Relaxed structures from a DFT study of cyclo[CH(SiH2)CHCHCHCH] adsorbed on Si-terminated Mo5Si3(110)

They can include metastable forms and reference structures, such as a clean host or a free molecule. Learned potentials proposed many of the starting structures, and made any amorphous part.

A slab (C5H7Mo30Si25), relaxed in rev-vdW-DF2 with the first 21 atoms held:
67
Lattice="10.0396 0 0 -0.743 10.012 0 0 0 25" pbc="T T F"
Si 9.141 0.834 6
Si 7.344 2.503 6
Si 5.547 4.172 6
Si 3.75 5.84 6
Si 1.953 7.509 6
Si 0.156 9.178 6
Mo 6.842 0.161 7.01
Mo 1.4 1.508 7.01
Mo 3.248 3.498 7.01
Mo 7.846 4.845 7.01
Mo -0.346 6.835 7.01
Mo 4.251 8.183 7.01
Si 4.121 0.834 7.129
Si 0.527 4.172 7.129
Si 6.973 7.509 7.129
Mo 8.93 2.409 8.058
Mo 5.758 2.597 8.058
Mo 5.335 5.746 8.058
Mo 2.164 5.935 8.058
Mo 1.741 9.083 8.058
Mo 8.61 9.272 8.058
Mo 5.002 0.014 9.442
Si 0.759 0.802 9.386
Si 7.492 0.825 9.352
Mo 3.228 1.647 9.407
Mo 1.403 3.345 9.424
Si 3.87 4.174 9.375
Si 7.238 4.157 9.375
Mo -0.344 4.998 9.43
Mo 7.849 6.686 9.42
Si 0.274 7.545 9.383
Si 3.614 7.534 9.417
Mo 6.081 8.325 9.446
Mo 5.727 2.593 10.718
Mo 5.329 5.777 10.737
Mo 2.163 5.922 10.738
Mo 8.929 2.415 10.751
Mo 1.78 9.07 10.791
Mo 8.588 9.246 10.822
Mo 6.8 0.212 11.7
Mo 1.377 1.5 11.719
Mo 3.215 3.459 11.716
Mo 7.838 4.851 11.717
Mo -0.358 6.751 11.69
Si 4.057 0.864 11.8
Si 0.534 4.138 11.843
Si 7.011 7.492 11.811
Mo 4.303 8.165 11.951
Si 5.531 4.175 12.739
Si 7.294 2.527 12.755
Si 3.724 5.78 12.787
Si 1.913 7.431 12.792
Si 0.167 9.143 12.844
Si 9.086 0.829 12.857
H 4.613 8.264 13.852
Si 5.457 9.657 14.007
C 9.063 0.159 14.686
C -0.539 9.149 14.683
H 5.214 0.392 14.864
H 9.416 6.907 15.04
C 8.857 7.844 15.003
C 7.038 9.364 15.108
C 7.529 7.951 15.192
H 9.254 0.998 15.371
H 6.868 7.11 15.41
H 0.289 9.419 15.36
H 6.699 9.703 16.108

A slab (C5H7Mo30Si25), relaxed in rev-vdW-DF2 with the first 21 atoms held:
67
Lattice="10.0396 0 0 -0.743 10.012 0 0 0 25" pbc="T T F"
Si 9.141 0.834 6
Si 7.344 2.503 6
Si 5.547 4.172 6
Si 3.75 5.84 6
Si 1.953 7.509 6
Si 0.156 9.178 6
Mo 6.842 0.161 7.01
Mo 1.4 1.508 7.01
Mo 3.248 3.498 7.01
Mo 7.846 4.845 7.01
Mo -0.346 6.835 7.01
Mo 4.251 8.183 7.01
Si 4.121 0.834 7.129
Si 0.527 4.172 7.129
Si 6.973 7.509 7.129
Mo 8.93 2.409 8.058
Mo 5.758 2.597 8.058
Mo 5.335 5.746 8.058
Mo 2.164 5.935 8.058
Mo 1.741 9.083 8.058
Mo 8.61 9.272 8.058
Mo 5.013 0.01 9.417
Si 0.736 0.838 9.383
Si 7.497 0.86 9.361
Mo 3.227 1.65 9.389
Mo 1.402 3.356 9.433
Si 3.886 4.169 9.379
Si 7.229 4.151 9.389
Mo -0.352 4.996 9.44
Mo 7.841 6.679 9.432
Si 0.265 7.522 9.379
Si 3.64 7.514 9.414
Mo 6.09 8.328 9.431
Mo 2.165 5.926 10.738
Mo 1.776 9.072 10.728
Mo 5.728 2.604 10.751
Mo 5.325 5.785 10.76
Mo 8.598 9.231 10.775
Mo 8.922 2.441 10.854
Mo 6.82 0.196 11.674
Si 4.081 0.866 11.734
Mo 1.47 1.512 11.688
Mo 3.222 3.472 11.715
Mo 7.842 4.869 11.735
Mo -0.379 6.797 11.724
Si 6.973 7.509 11.829
Si 0.521 4.157 11.853
Mo 4.259 8.171 11.954
Si 0.234 9.187 12.738
Si 9.194 0.802 12.79
Si 5.554 4.208 12.763
Si 3.722 5.789 12.808
Si 1.903 7.464 12.771
Si 7.254 2.468 12.916
Si 5.635 0.065 13.851
H 4.356 8.548 13.886
H 4.324 0.77 14.155
C 9.003 1.25 14.669
C 7.586 1.877 14.778
H 9.815 1.957 14.904
C 6.712 0.693 15.335
C 8.96 0.017 15.509
H 7.569 2.731 15.473
H 9.105 9.439 15.741
C 6.96 9.72 15.861
H 5.988 1.035 16.092
H 6.662 8.833 16.422

A slab (C5H7Mo30Si25), relaxed in rev-vdW-DF2 with the first 21 atoms held:
67
Lattice="10.0396 0 0 -0.743 10.012 0 0 0 25" pbc="T T F"
Si 9.141 0.834 6
Si 7.344 2.503 6
Si 5.547 4.172 6
Si 3.75 5.84 6
Si 1.953 7.509 6
Si 0.156 9.178 6
Mo 6.842 0.161 7.01
Mo 1.4 1.508 7.01
Mo 3.248 3.498 7.01
Mo 7.846 4.845 7.01
Mo -0.346 6.835 7.01
Mo 4.251 8.183 7.01
Si 4.121 0.834 7.129
Si 0.527 4.172 7.129
Si 6.973 7.509 7.129
Mo 8.93 2.409 8.058
Mo 5.758 2.597 8.058
Mo 5.335 5.746 8.058
Mo 2.164 5.935 8.058
Mo 1.741 9.083 8.058
Mo 8.61 9.272 8.058
Mo 5.002 0.018 9.436
Si 0.789 0.798 9.382
Si 7.481 0.828 9.38
Mo 3.243 1.654 9.44
Mo 1.398 3.34 9.421
Si 3.862 4.183 9.38
Si 7.227 4.181 9.409
Mo -0.359 4.996 9.431
Mo 7.86 6.688 9.425
Si 0.309 7.533 9.352
Si 3.6 7.511 9.39
Mo 6.081 8.322 9.409
Mo 8.922 2.447 10.745
Mo 5.759 2.592 10.738
Mo 5.373 5.732 10.739
Mo 2.153 5.891 10.76
Mo 1.754 9.088 10.848
Mo 8.575 9.28 10.762
Mo 6.807 0.128 11.72
Mo 1.401 1.569 11.702
Mo 3.228 3.47 11.728
Mo -0.382 6.9 11.666
Mo 4.279 8.18 11.726
Si 0.536 4.173 11.805
Si 6.932 7.532 11.774
Si 4.11 0.821 11.854
Mo 7.876 4.832 11.95
Si 3.819 5.847 12.75
Si 9.151 0.887 12.758
Si 7.317 2.449 12.793
Si 5.516 4.136 12.785
Si 1.934 7.373 12.826
Si 0.144 9.239 12.866
H 8.196 4.982 13.832
Si 8.828 6.493 13.948
H 7.638 7.132 14.605
C 1.406 7.575 14.669
C 0.833 9.019 14.7
H 1.613 9.794 14.784
C 0.238 6.728 15.266
H 2.284 7.501 15.337
H 0.571 5.781 15.715
C -0.135 8.985 15.837
C -0.405 7.717 16.201
H -0.568 9.88 16.283
H 8.922 7.424 16.974

A slab (C5H7Mo30Si25), relaxed in rev-vdW-DF2 with the first 21 atoms held:
67
Lattice="10.0396 0 0 -0.743 10.012 0 0 0 25" pbc="T T F"
Si 9.141 0.834 6
Si 7.344 2.503 6
Si 5.547 4.172 6
Si 3.75 5.84 6
Si 1.953 7.509 6
Si 0.156 9.178 6
Mo 6.842 0.161 7.01
Mo 1.4 1.508 7.01
Mo 3.248 3.498 7.01
Mo 7.846 4.845 7.01
Mo -0.346 6.835 7.01
Mo 4.251 8.183 7.01
Si 4.121 0.834 7.129
Si 0.527 4.172 7.129
Si 6.973 7.509 7.129
Mo 8.93 2.409 8.058
Mo 5.758 2.597 8.058
Mo 5.335 5.746 8.058
Mo 2.164 5.935 8.058
Mo 1.741 9.083 8.058
Mo 8.61 9.272 8.058
Mo 4.994 0.018 9.423
Si 0.745 0.81 9.364
Si 7.475 0.829 9.374
Mo 3.226 1.647 9.415
Mo 1.403 3.351 9.413
Si 3.87 4.174 9.371
Si 7.227 4.164 9.365
Mo -0.359 4.997 9.429
Si 0.267 7.52 9.389
Si 3.604 7.52 9.375
Mo 6.075 8.328 9.428
Mo 7.845 6.704 9.531
Mo 8.93 2.426 10.742
Mo 5.718 2.575 10.702
Mo 5.354 5.773 10.735
Mo 2.16 5.923 10.729
Mo 1.744 9.085 10.76
Mo 8.573 9.248 10.8
Mo 6.764 0.17 11.704
Mo 1.427 1.536 11.652
Mo 3.233 3.485 11.712
Mo 7.815 4.768 11.714
Mo 4.255 8.2 11.72
Si 4.091 0.836 11.841
Si 0.551 4.124 11.81
Mo -0.272 6.728 11.845
Si 6.903 7.595 11.923
Si 5.512 4.16 12.743
Si 9.107 0.897 12.778
Si 7.255 2.482 12.753
Si 3.756 5.819 12.754
Si 2.006 7.48 12.781
Si 0.162 9.152 12.803
H -0.377 6.229 13.595
Si 8.17 6.947 13.848
H 7.555 5.82 14.632
C -0.4 9.376 14.649
C 9.494 0.647 14.667
H -0.008 1.542 15.02
C 8.71 8.25 15.171
H 0.481 9.492 15.299
C 8.308 0.272 15.491
H 7.531 0.986 15.767
C 7.543 8.971 15.77
H 9.233 7.598 15.897
H 6.747 8.458 16.314

A slab (C5H7Mo30Si25), relaxed in rev-vdW-DF2 with the first 21 atoms held:
67
Lattice="10.0396 0 0 -0.743 10.012 0 0 0 25" pbc="T T F"
Si 9.141 0.834 6
Si 7.344 2.503 6
Si 5.547 4.172 6
Si 3.75 5.84 6
Si 1.953 7.509 6
Si 0.156 9.178 6
Mo 6.842 0.161 7.01
Mo 1.4 1.508 7.01
Mo 3.248 3.498 7.01
Mo 7.846 4.845 7.01
Mo -0.346 6.835 7.01
Mo 4.251 8.183 7.01
Si 4.121 0.834 7.129
Si 0.527 4.172 7.129
Si 6.973 7.509 7.129
Mo 8.93 2.409 8.058
Mo 5.758 2.597 8.058
Mo 5.335 5.746 8.058
Mo 2.164 5.935 8.058
Mo 1.741 9.083 8.058
Mo 8.61 9.272 8.058
Si 7.493 0.832 9.341
Mo 4.999 0.01 9.425
Si 0.764 0.815 9.38
Mo 3.226 1.644 9.413
Mo 1.406 3.352 9.418
Si 3.881 4.167 9.377
Si 7.229 4.152 9.365
Mo -0.358 4.984 9.438
Si 0.269 7.505 9.391
Si 3.619 7.516 9.386
Mo 7.848 6.689 9.494
Mo 6.083 8.338 9.457
Mo 5.728 2.586 10.727
Mo 5.35 5.798 10.733
Mo 2.146 5.922 10.722
Mo 1.774 9.052 10.746
Mo 8.93 2.396 10.753
Mo 8.592 9.24 10.78
Mo 6.774 0.25 11.672
Mo 1.357 1.511 11.721
Mo 3.216 3.47 11.711
Mo 7.864 4.793 11.702
Si 4.042 0.868 11.799
Si 0.524 4.145 11.844
Mo -0.341 6.795 11.82
Si 6.953 7.587 11.944
Mo 4.254 8.179 11.864
Si 5.546 4.181 12.734
Si 7.329 2.517 12.795
Si 3.742 5.772 12.765
Si 1.97 7.412 12.783
Si 0.264 9.229 12.785
Si 9.058 0.715 12.893
H 4.436 8.247 13.743
C 7.404 7.462 13.874
Si 5.43 9.513 13.934
C 8.92 7.31 13.951
H 6.865 6.566 14.228
C -0.578 8.687 14.407
H 9.243 6.489 14.609
C 8.261 9.649 14.567
C 7.018 8.726 14.661
H 5.378 0.235 14.975
H 0.086 8.637 15.283
H 9.108 0.301 15.438
H 6.852 8.455 15.723
